Relaxed surfaces of Nb3In (Pm-3n)

Miller indices refer to the conventional cell with roughly a = 5.3 Å. A slab's termination, or an adsorbate's site, needn't be the most stable one. Unless it was free, the lattice is the bulk crystal's, which may come from another functional.

A (100) slab (12 In and 36 Nb atoms), relaxed in r2SCAN with the first 18 atoms held:
48
Lattice="7.5043 0 0 0 7.5043 0 0 0 30.699" pbc="T T F"
Nb 1.876 1.876 12.696
Nb 5.628 5.628 12.696
In 0 0 14.023
Nb 4.69 0.938 14.023
Nb 6.566 2.814 14.023
In 3.752 3.752 14.023
Nb 0.938 4.69 14.023
Nb 2.814 6.566 14.023
Nb 1.876 1.876 15.349
Nb 5.628 5.628 15.349
In 3.752 0 16.676
Nb 6.566 0.938 16.676
Nb 4.69 2.814 16.676
In 0 3.752 16.676
Nb 2.814 4.69 16.676
Nb 0.938 6.566 16.676
Nb 1.876 1.876 18.003
Nb 5.628 5.628 18.003
Nb 1.876 1.876 7.539
In 3.835 3.835 8.508
In 7.421 7.421 8.508
Nb 4.563 1.004 8.873
Nb 6.693 2.748 8.873
Nb 1.004 4.563 8.873
Nb 2.748 6.693 8.873
Nb 1.876 1.876 9.981
Nb 5.628 5.628 9.989
Nb 6.549 0.925 11.296
Nb 4.707 2.827 11.296
Nb 2.827 4.707 11.296
Nb 0.925 6.549 11.296
In 7.496 3.761 11.44
In 3.761 7.496 11.44
In 0.009 0.009 19.259
In 3.743 3.743 19.259
Nb 4.677 0.955 19.403
Nb 6.579 2.797 19.403
Nb 0.955 4.677 19.403
Nb 2.797 6.579 19.403
Nb 1.876 1.876 20.71
Nb 5.628 5.628 20.718
Nb 6.5 0.811 21.826
Nb 4.756 2.941 21.826
Nb 2.941 4.756 21.826
Nb 0.811 6.5 21.826
In 3.669 0.083 22.191
In 0.083 3.669 22.191
Nb 5.628 5.628 23.16

A (100) slab (6 In and 18 Nb atoms), relaxed in r2SCAN with the first 8 atoms held:
24
Lattice="5.3063 0 0 0 5.3063 0 0 0 29.3724" pbc="T T F"
Nb 0 2.653 12.696
In 0 0 14.023
Nb 2.653 1.327 14.023
Nb 2.653 3.98 14.023
Nb 0 2.653 15.349
Nb 1.327 0 16.676
Nb 3.98 0 16.676
In 2.653 2.653 16.676
Nb 0 2.653 7.531
In 0 0 8.577
Nb 2.653 1.39 8.794
Nb 2.653 3.917 8.794
Nb 0 2.653 9.961
Nb 1.332 0 11.346
Nb 3.975 0 11.346
In 2.653 2.653 11.413
Nb 0 2.653 17.97
In 0 0 19.243
Nb 2.653 1.321 19.391
Nb 2.653 3.985 19.391
Nb 0 2.653 20.766
Nb 1.288 0 21.781
Nb 4.018 0 21.781
In 2.653 2.653 22.147

A (211) slab (10 In and 30 Nb atoms), relaxed in r2SCAN:
40
Lattice="7.5043 0 0 0 9.1908 0 0 0 24.5283" pbc="T T F"
Nb 2.763 3.85 7.72
Nb 4.741 8.445 7.72
In 7.46 2.94 7.791
In 0.044 7.535 7.791
Nb 1.978 0.583 8.066
Nb 5.526 5.178 8.066
Nb 4.536 2.314 8.587
Nb 2.968 6.91 8.587
Nb 6.534 0.732 9.499
Nb 0.97 5.328 9.499
Nb 1.902 2.274 10.01
Nb 5.602 6.87 10.01
In 3.735 4.593 10.26
In 3.769 9.189 10.26
Nb 6.562 3.831 10.563
Nb 0.942 8.427 10.563
Nb 4.754 2.287 11.71
Nb 2.751 6.883 11.71
In 0 1.532 12.264
Nb 1.786 3.83 12.264
In 0 6.127 12.264
Nb 5.718 8.425 12.264
Nb 2.751 0.776 12.818
Nb 4.754 5.372 12.818
Nb 6.562 3.828 13.965
Nb 0.942 8.423 13.965
In 3.735 3.066 14.268
In 3.769 7.661 14.268
Nb 5.602 0.789 14.518
Nb 1.902 5.385 14.518
Nb 0.97 2.331 15.03
Nb 6.534 6.927 15.03
Nb 2.968 0.749 15.942
Nb 4.536 5.345 15.942
Nb 5.526 2.481 16.462
Nb 1.978 7.076 16.462
In 0.044 0.124 16.737
In 7.46 4.719 16.737
Nb 2.763 3.81 16.808
Nb 4.741 8.405 16.808

A (210) slab (20 In and 60 Nb atoms), relaxed in r2SCAN with the first 22 atoms held:
80
Lattice="5.3063 0 0 0 23.7306 0 0 0 26.6453" pbc="T T F"
Nb 0 9.492 11.543
Nb 0 21.358 11.543
In 0 2.373 12.136
In 0 14.238 12.136
Nb 0 7.119 12.729
Nb 0 18.984 12.729
Nb 1.327 0 13.323
Nb 3.98 0 13.323
Nb 2.653 2.966 13.323
In 2.653 5.933 13.323
Nb 2.653 8.899 13.323
Nb 1.327 11.865 13.323
Nb 3.98 11.865 13.323
Nb 2.653 14.832 13.323
In 2.653 17.798 13.323
Nb 2.653 20.764 13.323
Nb 0 4.746 13.916
Nb 0 16.611 13.916
In 0 9.492 14.509
In 0 21.358 14.509
Nb 0 2.373 15.102
Nb 0 14.238 15.102
In 0 23.628 7.402
In 2.653 3.378 8.336
Nb 0 4.697 8.291
In 2.653 15.248 8.274
Nb 0 16.566 8.293
Nb 2.653 0.388 8.61
Nb 2.653 12.225 8.666
Nb 2.653 18.181 8.747
Nb 1.414 21.398 8.734
Nb 3.892 21.398 8.734
Nb 2.653 6.317 8.754
Nb 1.451 9.57 8.757
Nb 3.855 9.57 8.757
Nb 0 2.347 9.172
Nb 0 14.265 9.21
In 0 7.174 9.718
In 0 19.025 9.739
Nb 0 11.852 10.207
Nb 0 0.032 10.353
Nb 1.344 4.736 10.845
Nb 3.962 4.736 10.845
Nb 1.348 16.583 10.836
Nb 3.958 16.583 10.836
Nb 2.653 1.766 10.905
Nb 2.653 7.751 10.872
Nb 2.653 13.645 10.862
Nb 2.653 19.58 10.889
In 2.653 22.57 11.048
In 2.653 10.725 11.08
In 2.653 1.141 15.566
In 2.653 13.026 15.597
Nb 2.653 10.099 15.741
Nb 2.653 4.114 15.773
Nb 1.344 7.129 15.8
Nb 3.962 7.129 15.8
Nb 2.653 16.016 15.756
Nb 1.348 19.013 15.809
Nb 3.958 19.013 15.809
Nb 2.653 21.951 15.783
Nb 0 11.833 16.292
Nb 0 0.013 16.438
In 0 4.691 16.927
In 0 16.571 16.906
Nb 0 21.331 17.435
Nb 0 9.519 17.473
Nb 1.451 2.295 17.889
Nb 3.855 2.295 17.889
Nb 2.653 5.549 17.891
Nb 1.414 14.198 17.911
Nb 3.892 14.198 17.911
Nb 2.653 17.415 17.898
Nb 2.653 11.477 18.036
Nb 2.653 23.371 17.98
In 2.653 8.488 18.309
Nb 0 7.168 18.354
Nb 0 19.03 18.352
In 2.653 20.348 18.371
In 0 11.968 19.244

A (111) slab (16 In and 48 Nb atoms), relaxed in r2SCAN with the first 18 atoms held:
64
Lattice="7.5043 0 0 0 12.9978 0 0 0 27.0344" pbc="T T F"
In 0 0 11.985
In 3.752 6.499 11.985
Nb 4.69 0.542 12.751
Nb 1.876 2.166 12.751
Nb 4.69 3.791 12.751
Nb 0.938 7.04 12.751
Nb 5.628 8.665 12.751
Nb 0.938 10.29 12.751
In 0 4.333 13.517
In 3.752 10.831 13.517
Nb 1.876 0 14.283
Nb 6.566 1.625 14.283
Nb 2.814 4.874 14.283
Nb 5.628 6.499 14.283
Nb 2.814 8.124 14.283
Nb 6.566 11.373 14.283
In 3.752 2.166 15.049
In 0 8.665 15.049
In 0.006 12.996 7.473
Nb 3.009 0.662 8.31
Nb 5.456 2.279 8.328
Nb 2.798 3.552 8.345
Nb 1.64 8.802 8.33
Nb 6.561 10.073 8.327
Nb 6.773 7.149 8.36
In 7.498 4.338 8.767
In 3.755 10.829 8.807
Nb 5.585 0.083 9.677
Nb 1.045 1.621 9.686
Nb 4.605 4.794 9.679
Nb 1.843 6.617 9.679
Nb 4.798 8.096 9.68
Nb 0.896 11.292 9.687
In 3.756 2.163 10.613
In 7.502 8.672 10.622
Nb 6.557 2.72 11.114
Nb 1.879 4.337 11.095
Nb 6.561 5.966 11.1
Nb 2.813 9.191 11.109
Nb 5.634 10.824 11.129
Nb 2.823 12.463 11.131
Nb 0.93 2.701 15.903
Nb 5.623 4.34 15.905
Nb 0.939 5.973 15.926
Nb 4.695 9.198 15.934
Nb 1.873 10.828 15.939
Nb 4.699 12.444 15.92
In 7.5 0.003 16.421
In 3.755 6.492 16.412
Nb 2.708 0.545 17.349
Nb 2.856 3.873 17.347
Nb 5.672 2.084 17.357
Nb 6.458 7.068 17.355
Nb 1.909 8.547 17.356
Nb 6.652 10.37 17.356
In 7.502 4.335 18.228
In 3.759 10.826 18.267
Nb 0.743 1.504 18.725
Nb 4.695 5.091 18.707
Nb 2.112 6.362 18.704
Nb 4.484 8.015 18.674
Nb 0.954 11.612 18.69
Nb 5.8 12.885 18.706
In 3.746 2.168 19.562

A (110) slab (12 In and 36 Nb atoms), relaxed in r2SCAN with the first 20 atoms held:
48
Lattice="5.3063 0 0 0 15.0086 0 0 0 26.0364" pbc="T T F"
Nb 0 4.69 11.142
Nb 2.653 6.566 11.142
Nb 0 12.194 11.142
Nb 2.653 14.071 11.142
In 0 0 12.08
In 2.653 3.752 12.08
In 0 7.504 12.08
In 2.653 11.256 12.08
Nb 2.653 0.938 13.018
Nb 0 2.814 13.018
Nb 2.653 8.442 13.018
Nb 0 10.318 13.018
Nb 1.327 5.628 13.956
Nb 3.98 5.628 13.956
Nb 1.327 13.132 13.956
Nb 3.98 13.132 13.956
Nb 0 0.938 14.894
Nb 2.653 2.814 14.894
Nb 0 8.442 14.894
Nb 2.653 10.318 14.894
Nb 0 1.088 7.746
Nb 2.653 2.658 7.747
In 0 3.967 8.179
In 2.653 14.796 8.176
In 2.653 7.505 8.377
In 0 11.266 8.377
Nb 2.653 4.687 9.301
Nb 0 14.095 9.292
Nb 0 6.629 9.362
Nb 2.653 12.134 9.372
Nb 1.335 1.883 10.118
Nb 3.971 1.883 10.118
Nb 1.323 9.38 10.25
Nb 3.984 9.38 10.25
In 0 3.858 15.736
In 2.653 7.395 15.736
In 2.653 0.016 15.845
In 0 11.243 15.863
Nb 2.653 12.237 16.579
Nb 0 14.038 16.581
Nb 2.653 4.669 17.032
Nb 0 6.572 17.023
Nb 1.208 1.971 17.522
Nb 4.098 1.971 17.522
Nb 1.445 9.274 17.523
Nb 3.861 9.274 17.523
Nb 0 4.431 18.49
Nb 2.653 6.807 18.482

A (310) slab (14 In and 42 Nb atoms), relaxed in r2SCAN with the first 20 atoms held:
56
Lattice="5.3063 0 0 0 16.7801 0 0 0 26.1066" pbc="T T F"
In 2.653 5.034 11.166
In 0 13.424 11.166
Nb 0 3.776 11.585
Nb 2.653 7.971 11.585
Nb 1.327 10.907 12.005
Nb 3.98 10.907 12.005
Nb 0 1.259 12.424
Nb 2.653 13.844 12.424
In 2.653 0 12.844
In 0 8.39 12.844
Nb 2.653 2.937 13.263
Nb 0 15.522 13.263
Nb 1.327 5.873 13.683
Nb 3.98 5.873 13.683
Nb 2.653 8.81 14.102
Nb 0 13.005 14.102
In 0 3.356 14.522
In 2.653 11.746 14.522
Nb 0 10.488 14.941
Nb 2.653 14.683 14.941
Nb 2.653 12.2 7.544
In 2.653 15.04 7.536
Nb 0 16.324 7.749
In 0 6.654 7.767
Nb 0 13.794 8.288
Nb 2.653 1.11 8.367
Nb 1.422 4.239 8.726
Nb 3.885 4.239 8.726
Nb 2.653 6.921 9.024
Nb 0 11.377 9.156
In 2.653 9.954 9.383
In 0 1.771 9.477
Nb 2.653 12.972 9.834
Nb 0 8.758 9.927
Nb 1.317 15.957 10.218
Nb 3.989 15.957 10.218
Nb 2.653 2.108 10.694
Nb 0 6.33 10.717
Nb 1.343 0.852 15.468
Nb 3.963 0.852 15.468
Nb 2.653 3.787 15.889
Nb 0 8.083 15.887
In 2.653 6.738 16.044
In 0 15.051 16.206
Nb 0 5.451 16.675
Nb 2.653 9.724 16.804
Nb 1.407 12.574 16.929
Nb 3.899 12.574 16.929
Nb 2.653 15.719 17.3
Nb 0 2.937 17.423
Nb 0 0.517 17.96
In 0 10.217 18.082
In 2.653 1.808 18.195
Nb 2.653 4.89 18.178
Nb 1.386 7.598 18.428
Nb 3.921 7.598 18.428

A (321) slab (16 In and 48 Nb atoms), relaxed in r2SCAN with the first 24 atoms held:
64
Lattice="9.1908 0 0 3.0636 11.463 0 0 0 25.7709" pbc="T T F"
Nb 8.425 5.117 11.29
Nb 6.893 7.983 11.29
Nb 2.298 1.228 11.645
Nb 3.83 6.96 11.645
In 4.595 9.825 11.645
In 9.191 9.825 11.645
Nb 8.425 0.205 11.999
Nb 6.893 3.07 11.999
Nb 5.361 1.023 12.708
Nb 3.83 3.889 12.708
Nb 0.766 2.866 13.063
In 1.532 5.731 13.063
In 6.127 5.731 13.063
Nb 2.298 8.597 13.063
Nb 8.425 7.574 13.417
Nb 6.893 10.439 13.417
Nb 5.361 8.393 14.126
Nb 3.83 11.258 14.126
In 3.064 1.638 14.481
In 7.659 1.638 14.481
Nb 8.425 4.503 14.481
Nb 9.957 10.235 14.481
Nb 5.361 3.48 14.835
Nb 3.83 6.346 14.835
In 10.58 10.572 7.332
In 6.099 10.737 7.374
Nb 8.357 1.832 7.705
Nb 5.265 1.142 7.837
Nb 9.972 7.647 7.78
Nb 3.862 3.814 8.036
Nb 2.359 1.933 8.562
Nb 9.894 4.734 8.576
In 7.481 6.512 8.656
In 3.188 6.569 8.759
Nb 8.358 9.354 8.825
Nb 6.926 3.53 8.884
Nb 3.81 11.305 9.149
Nb 5.358 8.573 9.192
Nb 6.887 0.656 9.829
Nb 11.488 9.197 9.87
Nb 5.393 5.253 10.226
Nb 6.931 11.016 10.201
In 4.618 2.414 10.345
In 9.222 2.466 10.32
Nb 2.331 4.294 10.502
Nb 9.93 7.192 10.493
Nb 2.31 4.286 15.64
Nb 9.949 7.201 15.618
In 7.66 9.069 15.702
Nb 6.912 6.221 15.85
In 3.11 9.053 15.93
Nb 5.342 0.469 16.045
Nb 0.701 2.15 16.196
Nb 5.5 10.928 16.406
Nb 8.44 0.305 16.864
Nb 6.948 3.001 16.854
Nb 3.858 2.258 17.124
Nb 5.509 8.031 17.203
In 9.204 4.851 17.405
Nb 2.411 6.581 17.402
In 4.795 5.002 17.455
Nb 9.864 9.465 17.48
Nb 8.168 7.595 18.041
Nb 7.306 10.327 18.178

A (221) slab (24 In and 72 Nb atoms), relaxed in r2SCAN with the first 38 atoms held:
96
Lattice="11.8653 0 0 -4.7461 14.2384 0 0 0 25.3927" pbc="T T F"
Nb -0.593 4.746 10.928
In 2.373 4.746 10.928
Nb 5.339 4.746 10.928
Nb -2.966 11.865 10.928
In 0 11.865 10.928
Nb 2.966 11.865 10.928
Nb 10.679 1.582 11.37
Nb 8.306 8.701 11.37
Nb 3.56 0.198 11.812
In 5.933 1.978 11.812
Nb 8.306 3.757 11.812
Nb 1.187 7.317 11.812
In 3.56 9.097 11.812
Nb 5.933 10.877 11.812
Nb 1.187 2.373 12.254
Nb -1.187 9.492 12.254
Nb -1.78 6.328 12.696
Nb 4.153 6.328 12.696
In 7.119 6.328 12.696
Nb -4.153 13.447 12.696
Nb 1.78 13.447 12.696
In 4.746 13.447 12.696
Nb 3.56 3.164 13.139
Nb 1.187 10.283 13.139
Nb 8.306 1.78 13.581
In -1.187 3.56 13.581
Nb 1.187 5.339 13.581
Nb 5.933 8.899 13.581
In -3.56 10.679 13.581
Nb -1.187 12.459 13.581
Nb 5.933 3.955 14.023
Nb 3.56 11.074 14.023
In 2.373 0.791 14.465
Nb 5.339 0.791 14.465
Nb 11.272 0.791 14.465
In 0 7.91 14.465
Nb 2.966 7.91 14.465
Nb 8.899 7.91 14.465
In 2.352 8.665 7.336
Nb 1.947 1.376 7.691
Nb -0.569 8.494 7.661
Nb -1.307 5.719 8.101
Nb -3.689 12.897 8.091
In 6.074 6.036 8.227
In 3.705 13.101 8.245
Nb 11.004 0.745 8.386
Nb 3.763 4.371 8.5
Nb 8.542 7.893 8.467
Nb 1.434 11.324 8.455
Nb 1.07 6.303 8.81
Nb -1.277 13.438 8.869
Nb 0.695 3.101 9.145
In 9.485 3.147 9.103
Nb 4.035 10.206 9.139
In 7.064 10.317 9.111
Nb -1.703 10.23 9.161
Nb 6.504 3.189 9.257
Nb 3.527 7.118 9.577
Nb 1.202 14.235 9.638
Nb 3.576 2.2 9.884
Nb 8.361 5.771 10.022
Nb 1.145 9.304 9.999
Nb 6.013 12.939 10.044
In 1.232 0.434 10.24
In -1.158 7.527 10.231
Nb 8.256 0.785 10.489
Nb 5.935 7.942 10.517
Nb 8.355 4.752 14.904
Nb 5.93 11.833 14.875
In 3.514 5.103 15.153
In 1.158 12.248 15.162
Nb 5.852 6.836 15.349
Nb -1.145 10.472 15.394
Nb 3.504 14.005 15.37
Nb 1.17 3.337 15.508
Nb -1.202 5.541 15.755
Nb -3.527 12.658 15.816
Nb 10.108 2.348 16.136
Nb 4.051 2.436 16.248
Nb 1.703 9.546 16.231
In 7.126 2.39 16.289
In 4.802 9.458 16.282
Nb 7.83 9.569 16.254
Nb 1.277 6.338 16.524
Nb -1.07 13.472 16.582
Nb 0.983 1.166 16.893
Nb -1.434 8.452 16.938
Nb 3.323 11.882 16.926
Nb 5.608 4.792 17.007
In 8.16 6.674 17.148
In 5.792 13.74 17.166
Nb 3.689 6.878 17.302
Nb 1.307 14.057 17.291
Nb 2.799 4.161 17.702
Nb 0.569 11.281 17.732
In -2.352 11.111 18.057
